Relaxed structures from a DFT study of a regular O atom near the interface of amorphous HfO2 on amorphous InGa3Zn2O8

They can include metastable forms and reference structures, such as a clean host or a free molecule. Learned potentials proposed many of the starting structures, and made any amorphous part.

A reaction's end (Ga30HHf40In10O160Zn20, charge +1), relaxed in r2SCAN:
261
Lattice="11 0 0 0 11 0 0 0 25.96" pbc="T T T"
Ga 0.876 4.856 0.183
O 0.612 1.337 0.369
Ga 1.841 9.361 0.567
O 4.31 10.971 0.672
O 4.492 5.734 0.764
O 0.547 8.062 0.791
Zn 4.768 1.878 0.968
O 10.266 5.837 0.955
O 3.464 8.443 0.994
In 9.731 2.462 1.082
O 7.726 9.975 1.272
Zn 7.156 8.004 1.611
Zn 7.275 0.848 1.692
O 1.802 5.517 1.715
O 7.163 5.865 1.658
In 9.812 9.866 1.777
O 1.048 10.39 1.924
Zn 5.657 4.554 2.015
Ga 1.395 1.306 2.11
O 6.227 2.607 2.138
Ga 4.529 9.747 2.115
O 3.15 2.018 2.164
Ga 0.491 6.798 2.248
O 9.071 7.794 2.283
O 0.549 3.044 2.354
Ga 8.873 5.647 2.414
O 9.329 0.887 2.48
O 8.921 3.773 2.598
In 3.463 6.769 2.591
Zn 2.598 3.83 2.676
O 5.363 8.002 2.827
O 5.793 0.011 2.989
O 1.647 7.894 3.165
O 4.222 4.836 3.388
O 3.343 10.149 3.481
Zn 7.551 2.85 3.612
O 10.475 5.873 3.606
Zn 4.06 0.993 3.687
Ga 1.478 9.704 3.732
Ga 0.074 4.074 3.847
O 10.39 9.669 3.945
O 1.167 0.788 4.069
O 7.881 6.246 4.226
Ga 6.301 7.476 4.325
In 9.359 7.879 4.43
In 10.075 0.818 4.514
O 1.812 4.149 4.546
Ga 6.766 10.592 4.468
O 7.411 8.911 4.656
O 8.005 0.968 4.933
O 3.222 6.73 4.854
O 10.176 2.997 5.042
O 6.616 3.54 5.101
O 3.708 1.995 5.235
Ga 3.376 4.937 5.156
Ga 7.164 5.161 5.604
O 1.623 9.353 5.621
O 5.789 6.397 5.693
O 5.868 0.162 5.968
In 1.927 1.28 6.005
Ga 2.838 8.078 5.953
Zn 5.065 2.898 6.178
O 9.819 7.853 6.446
O 4.48 8.681 6.516
O 10.807 0.338 6.577
Ga 7.404 1.067 6.745
Zn 0.008 9.351 6.704
Ga 10.47 3.422 6.802
O 4.013 4.508 6.868
Ga 4.715 10.364 7.141
O 1.075 2.666 7.315
O 7.969 5.187 7.255
Zn 5.604 7.329 7.349
O 3.043 0.1 7.426
O 10.551 5.147 7.365
H 2.771 6.36 7.436
O 6.311 2.312 7.564
O 9.105 2.349 7.57
Ga 9.131 6.626 7.636
O 2.202 7.135 7.609
O 8.307 10.758 7.771
Ga 9.884 0.696 8.188
O 7.395 7.649 8.187
Zn 0.807 5.744 8.597
O 0.493 9.675 8.638
O 5.786 10.43 8.632
In 7.718 3.582 8.672
Ga 4.26 4.602 8.801
O 4.549 6.595 8.871
Ga 7.447 9.418 8.851
Ga 2.228 10.325 8.893
Zn 1.788 2.611 9.029
Zn 5.481 1.5 9.189
O 3.789 2.831 9.171
O 10.194 6.889 9.257
O 6.047 4.59 9.58
Ga 2.916 7.338 9.595
O 3.481 9.133 9.553
O 2.373 5.449 9.69
O 1.965 0.745 9.983
O 9.926 0.964 10.025
Ga 10.734 8.694 10.045
O 7.202 2.015 10.067
O 8.95 9.31 10.12
In 6.328 6.63 10.15
O 8.869 4.145 10.447
O 6.428 8.814 10.469
O 1.36 7.808 10.621
Ga 9.532 5.855 10.738
Ga 4.877 9.875 10.674
O 4.869 0.693 10.82
O 1.131 3.12 10.756
Ga 8.322 0.9 11.012
Zn 0.507 0.44 11.152
In 3.329 1.962 11.236
O 8.121 6.847 11.186
Zn 7.209 3.438 11.534
Ga 1.856 4.733 11.515
O 3.573 3.982 11.719
O 10.973 5.305 11.705
Ga 7.947 8.788 11.691
O 5.032 6.676 11.805
O 0.094 9.584 11.855
In 10.256 3.134 12.031
O 7.703 10.653 12.207
O 4.487 9.333 12.37
O 8.339 2.083 12.492
Ga 4.753 5.062 12.527
Ga 1.139 8.018 12.519
O 10.954 1.274 12.808
O 2.112 6.302 12.848
O 2.775 0.896 12.928
O 6.279 4.158 12.964
Zn 5.673 8.03 13.172
O 1.287 3.706 13.314
O 10.574 7.389 13.402
O 7.576 8.213 13.379
Zn 10.369 10.398 13.467
Zn 3.464 10.194 13.644
O 9.709 4.183 13.826
Hf 0.243 5.51 13.897
Hf 7.404 0.795 14.086
Hf 1.533 1.905 14.11
O 2.097 8.603 14.075
O 4.328 5.242 14.374
Zn 8.899 7.416 14.541
O 5.71 2.028 14.686
Hf 3.182 6.908 14.729
O 8.926 10.668 14.728
Hf 5.785 4.021 15.037
O 4.917 7.94 14.958
O 0.562 10.842 15.042
O 8.433 2.124 15.337
O 6.119 10.613 15.254
O 1.667 5.641 15.384
O 2.988 2.404 15.494
O 3.312 10.555 15.534
O 7.372 5.056 15.598
O 10.082 5.938 15.629
O 0.325 2.261 15.724
Hf 9.17 4.051 15.839
Hf 9.931 0.854 16.098
Hf 4.596 0.988 16.104
O 7.948 7.864 16.164
Hf 1.561 9.468 16.158
Hf 6.168 8.86 16.417
O 2.695 7.67 16.607
O 10.996 8.111 16.694
O 5.419 3.957 17.015
Hf 1.821 3.004 17.146
O 10.973 4.133 17.094
Hf 0.7 6.217 17.097
O 5.481 7.189 17.546
O 10.151 10.385 17.48
O 5.95 1.217 17.592
O 8.451 4.276 17.741
Hf 9.141 8.498 17.735
Hf 6.867 5.637 17.796
O 9.519 1.844 17.87
O 3.501 1.89 17.884
O 4.951 9.718 17.915
O 7.506 9.714 17.869
O 2.162 10.088 17.897
O 2.204 4.828 18.023
Hf 3.693 8.087 18.434
O 1.047 1.773 18.536
O 8.251 6.856 18.688
Hf 5.283 2.852 18.787
Hf 10.062 3.656 18.922
O 10.763 5.775 18.924
O 1.663 7.516 18.986
Hf 10.088 0.423 19.234
Hf 6.414 10.946 19.194
Hf 2.691 0.503 19.307
O 6.099 4.773 19.42
O 10.146 8.451 19.537
O 3.848 6.462 19.675
O 6.924 2.107 19.78
Hf 1.794 5.625 19.926
O 4.64 0.939 19.98
O 3.269 9.426 20.092
O 8.369 10.816 20.088
O 0.79 10.802 20.176
O 0.751 3.897 20.325
O 8.882 4.542 20.307
O 9.879 2.08 20.447
O 4.204 3.45 20.431
Hf 9.473 6.522 20.456
Hf 0.979 8.784 20.507
O 6.142 9.755 20.902
O 2.383 1.602 21.121
Hf 4.752 5.334 21.174
Hf 7.594 3.276 21.269
O 0.417 6.8 21.275
O 8.056 7.701 21.315
Hf 0.577 2.275 21.515
O 2.671 5.602 21.753
Hf 8.105 9.649 21.775
Hf 4.382 9.055 21.866
O 10.272 9.489 21.91
Hf 4.221 2.013 21.992
O 6.645 4.925 21.992
O 5.296 7.192 22.013
O 2.29 8.452 22.148
O 6.232 2.154 22.501
O 9.14 5.768 22.532
O 4.252 10.969 22.53
O 8.709 2.808 22.906
O 4.242 3.971 22.901
Hf 7.227 6.716 22.954
O 0.505 3.468 23.115
Hf 1.637 6.778 23.071
O 0.454 0.935 23.224
O 7.147 8.766 23.436
O 8.678 10.777 23.468
Hf 10.668 10.162 23.719
Hf 9.698 4.347 23.82
O 0.319 8.213 23.939
O 3.185 1.72 24.033
O 4.254 8.913 24.029
Hf 7.111 2.233 24.394
O 3.086 6.359 24.428
O 0.308 5.799 24.515
O 5.764 5.977 24.47
Hf 3.94 10.858 24.562
O 6.088 0.346 24.692
Hf 1.283 2.175 24.664
Hf 4.135 4.484 24.779
O 8.404 6.75 24.787
O 8.055 3.976 25.012
O 1.948 10.298 24.971
Hf 7.503 9.974 25.093
O 5.441 3.031 25.417
Hf 10.193 7.379 25.372
Hf 4.598 7.451 25.392
O 10.678 3.509 25.515
O 2.332 3.822 25.493
O 9.627 9.454 25.492
Zn 7.197 5.5 25.754
O 8.219 1.337 25.887
O 6.251 8.442 25.908

A reaction's end (Ga30HHf40In10O160Zn20, charge +1), relaxed in r2SCAN:
261
Lattice="11 0 0 0 11 0 0 0 25.96" pbc="T T T"
O 6.26 8.397 0.006
Ga 0.872 4.84 0.169
O 0.633 1.328 0.396
Ga 1.812 9.364 0.546
O 4.517 5.726 0.726
O 4.281 10.97 0.673
O 10.274 5.833 0.942
O 0.501 8.087 0.856
O 3.443 8.447 0.916
Zn 4.759 1.874 0.953
In 9.753 2.418 1.082
O 7.701 9.949 1.306
Zn 7.274 0.823 1.69
O 1.832 5.51 1.659
O 7.182 5.84 1.671
Zn 7.075 7.946 1.755
In 9.791 9.803 1.812
Zn 5.705 4.555 2.02
O 1.069 10.367 1.954
Ga 1.418 1.294 2.137
O 6.2 2.597 2.119
Ga 4.508 9.75 2.102
O 3.17 2.026 2.182
Ga 0.525 6.775 2.271
O 9.014 7.783 2.323
O 0.61 3.037 2.395
In 3.481 6.756 2.417
O 9.333 0.855 2.479
O 8.909 3.713 2.531
Ga 8.913 5.601 2.458
Zn 2.629 3.843 2.688
O 5.246 8.034 2.874
O 5.79 0.02 2.99
O 1.738 7.824 3.195
O 4.253 4.91 3.369
Zn 7.56 2.801 3.544
O 3.371 10.15 3.509
O 10.589 5.805 3.552
Zn 4.086 1.009 3.691
Ga 1.527 9.655 3.725
Ga 0.162 4.077 3.883
O 10.309 9.624 3.979
O 1.174 0.757 4.071
O 8.167 6.043 4.205
In 10.078 0.78 4.503
In 9.069 7.928 4.469
Ga 6.717 10.558 4.486
O 1.899 4.319 4.561
Ga 5.485 7.706 4.721
O 7.054 8.794 4.774
O 3.562 6.938 4.916
O 8.011 0.857 4.958
O 10.226 2.972 5.027
O 6.662 3.432 5.08
Ga 3.492 5.048 5.141
O 3.703 2 5.24
Ga 7.302 5.069 5.411
O 1.619 9.333 5.596
O 5.918 6.26 5.703
O 5.822 0.155 5.989
In 1.918 1.278 5.991
Ga 2.659 7.973 6.112
Zn 5.084 2.885 6.174
O 9.774 7.862 6.424
O 10.816 0.338 6.556
O 4.478 8.624 6.632
Zn 10.984 9.335 6.656
Ga 7.425 1.034 6.759
Ga 10.44 3.373 6.802
O 4.08 4.528 6.828
O 7.919 5.169 7.203
Ga 4.713 10.418 7.216
O 1.085 2.694 7.283
O 10.494 5.113 7.348
O 3.009 0.071 7.406
H 4.626 8.043 7.429
O 6.318 2.276 7.572
O 9.092 2.289 7.574
Zn 6.101 6.264 7.587
Ga 9.149 6.611 7.624
O 1.96 7.412 7.705
O 8.309 10.7 7.772
Ga 9.911 0.587 8.211
O 7.486 7.564 8.243
Zn 0.896 5.863 8.321
In 7.719 3.567 8.668
O 0.352 9.833 8.657
O 5.801 10.415 8.668
Ga 4.078 4.677 8.752
O 4.544 6.809 8.779
Ga 7.443 9.351 8.839
Ga 2.15 10.371 8.891
Zn 1.736 2.641 9.013
O 3.747 2.875 9.145
Zn 5.432 1.599 9.204
O 5.993 4.8 9.228
O 10.22 6.893 9.232
Ga 2.843 7.433 9.421
O 3.436 9.23 9.544
O 2.406 5.481 9.582
O 1.889 0.797 9.97
O 9.857 1.004 10.036
Ga 10.714 8.683 10.02
O 7.118 2.135 10.141
O 8.936 9.306 10.13
In 6.25 6.695 10.255
O 8.84 4.178 10.434
O 6.418 8.828 10.482
O 1.353 7.845 10.593
Ga 4.865 9.92 10.65
O 1.142 3.172 10.75
Ga 9.533 5.885 10.696
O 4.793 0.737 10.771
Ga 8.257 0.957 11.012
Zn 0.434 0.428 11.136
In 3.261 2.008 11.224
O 8.107 6.843 11.207
Ga 1.85 4.824 11.435
Zn 7.316 3.516 11.646
O 3.557 4.041 11.66
O 10.966 5.328 11.684
Ga 7.95 8.819 11.693
O 5.009 6.696 11.897
O 0.07 9.592 11.852
In 10.303 3.144 12.038
O 7.638 10.697 12.193
O 4.518 9.39 12.364
O 8.379 2.098 12.512
Ga 1.14 8.039 12.492
Ga 4.702 5.068 12.572
O 10.981 1.279 12.813
O 2.105 6.314 12.814
O 2.802 0.937 12.937
O 6.24 4.174 12.98
Zn 5.686 8.101 13.202
O 1.275 3.711 13.324
O 10.585 7.409 13.399
O 7.593 8.262 13.385
Zn 10.382 10.4 13.477
Zn 3.46 10.22 13.631
O 9.694 4.205 13.807
Hf 0.239 5.525 13.879
O 2.108 8.619 14.048
Hf 7.398 0.795 14.094
Hf 1.546 1.922 14.119
O 4.286 5.233 14.405
Zn 8.916 7.452 14.54
O 5.715 2.03 14.699
Hf 3.177 6.934 14.722
O 8.924 10.676 14.723
O 4.917 7.948 14.969
O 0.55 10.829 15.046
Hf 5.75 4.019 15.063
O 8.444 2.134 15.338
O 6.12 10.614 15.264
O 1.655 5.677 15.366
O 3.009 2.429 15.502
O 3.304 10.567 15.528
O 7.34 5.063 15.599
O 10.069 5.952 15.616
O 0.357 2.231 15.75
Hf 9.144 4.077 15.822
Hf 9.929 0.858 16.105
Hf 4.592 0.989 16.114
O 7.95 7.883 16.16
Hf 1.56 9.473 16.161
Hf 6.167 8.864 16.434
O 2.698 7.684 16.601
O 10.992 8.116 16.696
O 5.401 3.95 17.031
O 10.96 4.135 17.071
Hf 0.687 6.216 17.088
Hf 1.82 3.001 17.156
O 5.477 7.188 17.548
O 10.132 10.389 17.489
O 5.945 1.21 17.603
O 8.441 4.275 17.727
Hf 9.139 8.5 17.741
Hf 6.857 5.636 17.806
O 9.511 1.841 17.878
O 3.493 1.88 17.89
O 4.941 9.716 17.923
O 7.498 9.711 17.89
O 2.144 10.106 17.895
O 2.19 4.833 18.014
Hf 3.686 8.083 18.437
O 1.037 1.788 18.558
O 8.241 6.855 18.685
Hf 5.276 2.845 18.799
Hf 10.056 3.653 18.91
O 10.754 5.773 18.914
O 1.656 7.518 18.983
Hf 10.072 0.423 19.247
Hf 6.41 10.944 19.21
Hf 2.676 0.506 19.319
O 6.079 4.773 19.419
O 10.138 8.447 19.541
O 3.84 6.462 19.674
O 6.919 2.098 19.788
Hf 1.784 5.625 19.924
O 4.631 0.936 19.988
O 3.255 9.426 20.089
O 8.362 10.81 20.114
O 0.773 10.798 20.183
O 0.734 3.902 20.326
O 8.862 4.535 20.279
O 4.185 3.445 20.425
O 9.859 2.086 20.454
Hf 9.466 6.51 20.45
Hf 0.969 8.779 20.511
O 6.136 9.746 20.915
O 2.369 1.601 21.132
Hf 4.748 5.325 21.172
Hf 7.613 3.255 21.277
O 0.41 6.796 21.272
O 8.054 7.691 21.318
Hf 0.562 2.281 21.523
O 2.664 5.594 21.747
Hf 8.093 9.636 21.8
Hf 4.372 9.046 21.857
O 10.263 9.466 21.931
Hf 4.218 2.007 21.99
O 6.645 4.904 21.98
O 5.291 7.181 22.012
O 2.283 8.443 22.147
O 6.233 2.137 22.501
O 9.142 5.731 22.498
O 4.24 10.962 22.522
O 8.718 2.791 22.916
O 4.245 3.966 22.89
Hf 7.234 6.685 22.944
O 0.501 3.462 23.123
Hf 1.632 6.767 23.071
O 0.429 0.928 23.229
O 7.151 8.727 23.467
O 8.661 10.76 23.487
Hf 10.656 10.149 23.734
Hf 9.685 4.349 23.837
O 3.182 1.713 24.023
O 0.34 8.209 23.979
O 4.258 8.918 24.012
Hf 7.117 2.203 24.396
O 3.091 6.345 24.411
O 0.306 5.788 24.508
O 5.783 5.961 24.453
Hf 3.937 10.859 24.555
O 6.075 0.315 24.703
Hf 1.28 2.155 24.667
Hf 4.138 4.469 24.77
O 8.439 6.682 24.752
O 8.038 3.954 25.009
O 1.926 10.313 24.958
Hf 7.492 9.94 25.133
Hf 4.625 7.449 25.337
O 5.434 3.007 25.397
Hf 10.189 7.359 25.393
O 10.679 3.486 25.517
O 2.334 3.806 25.475
O 9.606 9.426 25.503
Zn 7.21 5.495 25.77
O 8.216 1.302 25.89

A reaction's end (Ga30HHf40In10O160Zn20, charge +1), relaxed in r2SCAN:
261
Lattice="11 0 0 0 11 0 0 0 25.96" pbc="T T T"
O 6.291 8.372 0.001
Ga 0.861 4.837 0.192
O 0.621 1.316 0.342
Ga 1.807 9.331 0.536
O 4.286 10.991 0.646
O 4.503 5.732 0.75
O 0.571 7.995 0.77
O 3.448 8.443 0.909
Zn 4.772 1.883 0.965
O 10.265 5.8 0.962
In 9.704 2.442 1.063
O 7.676 9.944 1.335
Zn 7.261 0.858 1.686
O 1.815 5.486 1.706
O 7.182 5.858 1.709
Zn 7.113 7.949 1.759
In 9.77 9.82 1.797
O 0.994 10.356 1.901
Ga 1.383 1.277 2.081
O 6.202 2.615 2.146
Zn 5.686 4.578 2.07
Ga 4.491 9.752 2.053
O 3.15 2.004 2.185
O 0.56 3.004 2.344
Ga 0.468 6.762 2.259
O 9.104 7.754 2.311
O 9.326 0.856 2.441
Ga 8.888 5.58 2.537
In 3.439 6.76 2.498
O 8.882 3.703 2.566
Zn 2.618 3.833 2.619
O 5.226 8.062 2.825
O 5.752 0.05 2.985
O 1.657 7.865 3.136
O 4.206 4.861 3.371
O 3.285 10.159 3.385
Zn 4.004 0.976 3.645
Zn 7.522 2.891 3.645
O 10.604 5.755 3.593
Ga 1.456 9.663 3.695
Ga 0.178 4.013 3.871
O 10.306 9.659 3.956
O 1.175 0.769 4.054
O 8.133 6.071 4.284
Ga 6.872 10.71 4.378
In 10.091 0.811 4.454
In 9.149 7.915 4.467
O 1.932 3.954 4.58
Ga 5.591 8.005 4.628
O 7.237 8.937 4.558
O 8.059 1.098 4.892
O 3.212 6.733 4.876
O 10.229 2.957 5.039
O 6.49 3.638 5.059
Ga 3.383 4.959 5.143
O 3.861 1.391 5.517
Ga 7.111 5.268 5.552
O 1.575 9.364 5.567
O 5.858 6.604 5.754
O 4.416 8.863 5.883
O 6.115 0.146 5.984
In 1.809 1.17 6.039
Ga 2.695 8.012 6.021
Zn 5.044 2.844 6.124
O 9.756 7.886 6.46
O 10.727 0.295 6.562
Ga 4.517 10.605 6.588
Zn 0.026 9.306 6.723
Ga 7.527 1.149 6.759
Ga 10.427 3.402 6.799
O 4.045 4.422 6.792
O 7.97 5.148 7.208
O 1.018 2.605 7.322
O 10.566 5.139 7.318
Zn 5.632 7.602 7.37
O 6.303 2.305 7.549
O 2.943 10.968 7.455
O 9.068 2.304 7.574
Ga 9.141 6.576 7.606
O 2.054 7.531 7.708
O 8.235 10.801 7.915
O 5.598 9.689 8.059
Ga 9.924 0.613 8.248
Zn 0.943 5.961 8.272
O 7.473 7.569 8.252
In 7.68 3.632 8.668
Ga 4.187 4.718 8.701
H 4.893 9.448 8.702
O 0.396 9.848 8.698
O 4.569 6.741 8.781
Ga 7.52 9.338 8.835
Zn 1.741 2.657 9.019
Ga 2.223 10.316 8.994
O 3.733 2.917 9.142
Zn 5.395 1.78 9.17
O 10.236 6.904 9.214
Ga 2.893 7.412 9.435
O 5.963 4.647 9.495
O 2.419 5.497 9.563
O 3.547 9.198 9.693
O 1.928 0.785 10.012
Ga 10.741 8.683 10.028
O 9.886 1.035 10.063
O 7.123 2.109 10.114
In 6.329 6.651 10.104
O 8.972 9.316 10.14
O 8.854 4.189 10.427
O 6.423 8.951 10.415
O 4.773 0.655 10.544
O 1.394 7.875 10.588
Ga 9.554 5.892 10.684
O 1.157 3.175 10.758
Ga 4.877 9.9 10.925
Ga 8.264 0.963 11.008
Zn 0.455 0.439 11.157
In 3.303 2.012 11.201
O 8.12 6.879 11.15
Ga 1.871 4.841 11.402
Zn 7.3 3.526 11.606
O 3.564 4.046 11.675
O 10.987 5.341 11.675
Ga 7.956 8.829 11.68
O 5.112 6.743 11.821
O 0.092 9.598 11.855
In 10.315 3.138 12.034
O 7.634 10.705 12.193
O 8.388 2.109 12.498
Ga 4.751 5.113 12.494
Ga 1.163 8.048 12.494
O 4.683 9.448 12.613
O 0.033 1.291 12.842
O 2.127 6.334 12.796
O 2.903 0.955 12.935
O 6.24 4.168 12.969
O 1.301 3.726 13.335
Zn 5.779 7.975 13.275
O 10.62 7.422 13.404
O 7.662 8.255 13.373
Zn 10.404 10.393 13.485
Zn 3.449 10.231 13.744
O 9.712 4.21 13.79
Hf 0.259 5.527 13.866
O 2.145 8.639 14.04
Hf 7.423 0.801 14.104
Hf 1.623 1.955 14.111
O 4.299 5.282 14.334
Zn 8.97 7.483 14.566
O 5.757 2.038 14.695
Hf 3.185 6.949 14.725
O 8.94 10.675 14.728
Hf 5.7 4.028 15.044
O 4.942 7.933 15.006
O 0.548 10.768 15.05
O 8.502 2.137 15.326
O 6.136 10.627 15.295
O 1.666 5.693 15.356
O 3.09 2.502 15.49
O 7.301 5.068 15.577
O 10.067 5.961 15.597
O 3.284 10.619 15.609
O 0.473 2.157 15.77
Hf 9.105 4.107 15.79
Hf 9.97 0.852 16.104
Hf 4.627 1.015 16.128
O 7.955 7.904 16.16
Hf 1.543 9.463 16.214
Hf 6.173 8.877 16.466
O 2.71 7.7 16.607
O 10.988 8.097 16.708
O 5.394 3.94 17.026
O 10.952 4.113 17.025
Hf 0.676 6.193 17.081
Hf 1.849 2.998 17.159
O 10.156 10.382 17.494
O 5.96 1.211 17.624
O 5.48 7.19 17.57
O 8.432 4.271 17.701
Hf 6.843 5.631 17.808
Hf 9.139 8.498 17.754
O 9.527 1.825 17.876
O 3.501 1.871 17.89
O 7.507 9.713 17.918
O 2.129 10.089 17.943
O 2.178 4.84 18.006
O 4.95 9.714 17.962
Hf 3.684 8.083 18.457
O 1.052 1.802 18.573
O 8.238 6.848 18.676
Hf 5.281 2.846 18.811
Hf 10.053 3.645 18.885
O 10.744 5.763 18.894
O 1.654 7.516 18.99
Hf 6.407 10.943 19.242
Hf 10.066 0.415 19.259
Hf 2.67 0.514 19.337
O 6.069 4.772 19.418
O 10.137 8.446 19.549
O 3.834 6.456 19.685
O 6.919 2.095 19.8
Hf 1.778 5.627 19.928
O 4.628 0.938 20.001
O 3.253 9.418 20.111
O 8.361 10.809 20.134
O 8.845 4.524 20.242
O 0.768 10.802 20.193
O 0.718 3.909 20.315
O 4.178 3.444 20.43
Hf 9.462 6.495 20.442
O 9.844 2.089 20.456
Hf 0.97 8.779 20.521
O 6.141 9.746 20.951
O 2.357 1.617 21.138
Hf 4.739 5.318 21.184
Hf 7.628 3.25 21.284
O 0.409 6.79 21.264
O 8.053 7.68 21.313
Hf 0.546 2.3 21.524
O 2.654 5.583 21.752
Hf 8.109 9.621 21.815
Hf 4.368 9.036 21.873
O 10.269 9.477 21.932
Hf 4.207 2.007 22
O 6.639 4.889 21.98
O 5.298 7.171 22.024
O 2.277 8.433 22.164
O 6.225 2.131 22.496
O 9.14 5.701 22.451
O 4.211 10.957 22.517
O 8.695 2.811 22.949
O 4.239 3.967 22.901
Hf 7.241 6.661 22.938
O 0.464 3.483 23.12
Hf 1.624 6.753 23.079
O 0.427 0.931 23.219
O 7.223 8.685 23.503
O 8.67 10.755 23.5
Hf 10.663 10.149 23.743
Hf 9.639 4.387 23.884
O 0.289 8.185 23.947
O 3.165 1.715 24.019
O 4.285 8.912 24.02
Hf 7.1 2.181 24.39
O 3.101 6.348 24.408
O 0.312 5.779 24.521
O 5.793 5.941 24.474
Hf 3.91 10.852 24.545
Hf 1.261 2.184 24.644
O 6.063 0.296 24.673
O 8.487 6.503 24.721
Hf 4.137 4.471 24.783
O 1.915 10.266 24.936
O 8.036 3.886 25.097
Hf 7.487 9.949 25.147
O 5.422 2.993 25.396
Hf 10.181 7.343 25.392
Hf 4.632 7.438 25.361
O 10.671 3.487 25.517
O 2.331 3.812 25.497
O 9.596 9.398 25.522
Zn 7.194 5.449 25.812
O 8.194 1.244 25.879
